Relaxed structures: I41/amd Mo2N(001) on C2/m Ga2O3(100)

2 cells of Mo2N(001) on 2 of Ga2O3(100), with [1-10] along [001]; the film is strained by +1.0% and −3.5% in the plane and +1.5% along its normal. The learned potential PET-MAD placed the film on the substrate, for up to three pairs of terminations. DFT then relaxed up to 6 Å on each side of the interface, with the rest of the substrate held and the rest of the film rigid, and the same atoms of each slab alone.

The interface (32 Ga, 24 Mo, 12 N and 48 O atoms), relaxed in r2SCAN+rVV10:
116
Lattice="0 5.807 0 -6.0793 0 0 0 0 48" pbc="T T F"
O -4.562 1.219 6.868
O -1.522 1.219 6.868
O -4.56 4.522 6.886
O -1.52 4.522 6.886
Ga -3.042 5.777 7.145
Ga -0.002 5.777 7.145
Ga -4.56 2.866 7.746
Ga -1.52 2.866 7.746
O -3.04 2.854 8.808
O 0 2.854 8.808
O -3.04 5.8 9.036
O 0 5.8 9.036
Ga -4.559 5.769 10.05
Ga -1.52 5.769 10.05
Ga -3.042 2.958 10.756
Ga -0.002 2.958 10.756
O -4.561 4.153 10.891
O -1.522 4.153 10.891
O -4.561 1.573 10.961
O -1.521 1.573 10.961
O -3.04 2.749 12.78
O 0 2.749 12.78
O -3.04 0.141 12.868
O 0 0.141 12.868
Ga -4.559 1.353 12.948
Ga -1.52 1.353 12.948
Ga -3.04 4.341 13.756
Ga 0 4.341 13.756
O -4.559 4.299 14.794
O -1.52 4.299 14.794
O -4.559 1.485 14.878
O -1.52 1.485 14.878
Ga -3.04 1.442 15.917
Ga 0 1.442 15.917
Ga -4.559 4.431 16.725
Ga -1.52 4.431 16.725
O -3.04 5.643 16.805
O 0 5.643 16.805
O -3.04 3.035 16.893
O 0 3.035 16.893
O -4.559 4.206 18.721
O -1.52 4.206 18.721
O -4.559 1.599 18.809
O -1.52 1.599 18.809
Ga -3.04 2.811 18.889
Ga 0 2.811 18.889
Ga -4.559 5.799 19.697
Ga -1.52 5.799 19.697
O -3.04 5.756 20.736
O 0 5.756 20.736
O -3.04 2.943 20.82
O 0 2.943 20.82
Ga -4.559 2.9 21.858
Ga -1.52 2.9 21.858
Ga -3.04 0.081 22.666
Ga 0 0.081 22.666
O -4.559 1.293 22.746
O -1.52 1.293 22.746
O -4.559 4.492 22.834
O -1.52 4.492 22.834
O -6.07 5.665 24.669
O -3.049 5.666 24.67
O -6.069 3.044 24.76
O -3.049 3.046 24.756
Ga -1.519 4.247 24.803
Ga -4.559 4.262 24.807
Ga -6.046 1.441 25.655
Ga -3.072 1.446 25.654
O -1.52 1.429 26.651
O -4.559 4.368 26.748
O -1.519 4.372 26.725
O -4.559 1.436 26.767
Ga -0.004 4.341 27.745
Ga -3.034 4.359 27.745
Ga -1.52 1.441 28.54
O -0.051 0.109 28.719
O -2.988 2.777 28.703
O -0.05 2.779 28.739
O -2.989 0.105 28.753
Ga -4.559 1.442 28.797
N -1.522 1.445 30.665
N -4.562 4.349 30.699
Mo -6.023 0.013 30.919
Mo -3.106 2.872 30.915
Mo -6.065 2.892 30.985
Mo -3.049 5.794 30.989
Mo -4.558 1.438 32.706
Mo -1.517 4.344 32.657
Mo -1.517 1.443 32.811
Mo -4.558 4.345 32.82
N -3.033 2.893 33.009
N -0.007 5.795 33.015
N -4.56 1.441 34.83
N -1.52 4.345 34.809
Mo -0.008 2.902 34.864
Mo -3.03 5.788 34.864
Mo -3.052 2.898 35.092
Mo -0.002 5.8 35.094
Mo -1.513 1.435 36.744
Mo -4.553 4.339 36.744
N -3.054 0.004 36.942
N -0.015 2.908 36.942
Mo -4.578 1.447 36.982
Mo -1.539 4.351 36.982
N -1.528 1.441 38.833
N -4.568 4.345 38.833
Mo -0.013 0.005 38.965
Mo -3.052 2.909 38.965
Mo -3.058 0.002 39.08
Mo -0.019 2.905 39.08
Mo -4.523 1.4 40.817
Mo -1.583 1.479 40.845
Mo -1.483 4.303 40.817
Mo -4.623 4.383 40.845
N -0.057 0.042 41.165
N -3.096 2.946 41.165

The strained slab of I41/amd Mo2N(001) alone (24 Mo and 12 N atoms), relaxed in r2SCAN+rVV10:
36
Lattice="0 5.807 0 -6.0793 0 0 0 0 24" pbc="T T F"
N -1.516 1.446 6.729
N -4.556 4.349 6.729
Mo -3.037 2.896 7.035
Mo -6.077 5.799 7.035
Mo -6.073 2.894 7.095
Mo -3.033 5.798 7.096
Mo -4.551 1.442 8.775
Mo -1.511 4.345 8.775
Mo -1.516 1.447 8.911
Mo -4.556 4.351 8.911
N -3.037 2.899 9.06
N -6.077 5.803 9.06
N -4.556 1.446 10.925
N -1.516 4.349 10.925
Mo -6.075 2.897 10.951
Mo -3.036 5.801 10.952
Mo -3.043 2.902 11.179
Mo -0.003 5.805 11.179
Mo -1.509 1.439 12.835
Mo -4.548 4.343 12.835
N -3.05 0.008 13.033
N -0.01 2.911 13.033
Mo -4.574 1.451 13.073
Mo -1.534 4.354 13.073
N -1.524 1.445 14.924
N -4.564 4.348 14.924
Mo -0.009 0.009 15.057
Mo -3.048 2.912 15.057
Mo -3.054 0.005 15.171
Mo -0.014 2.909 15.171
Mo -4.518 1.404 16.908
Mo -1.579 1.483 16.936
Mo -1.479 4.307 16.908
Mo -4.618 4.387 16.936
N -0.052 0.046 17.256
N -3.092 2.95 17.256
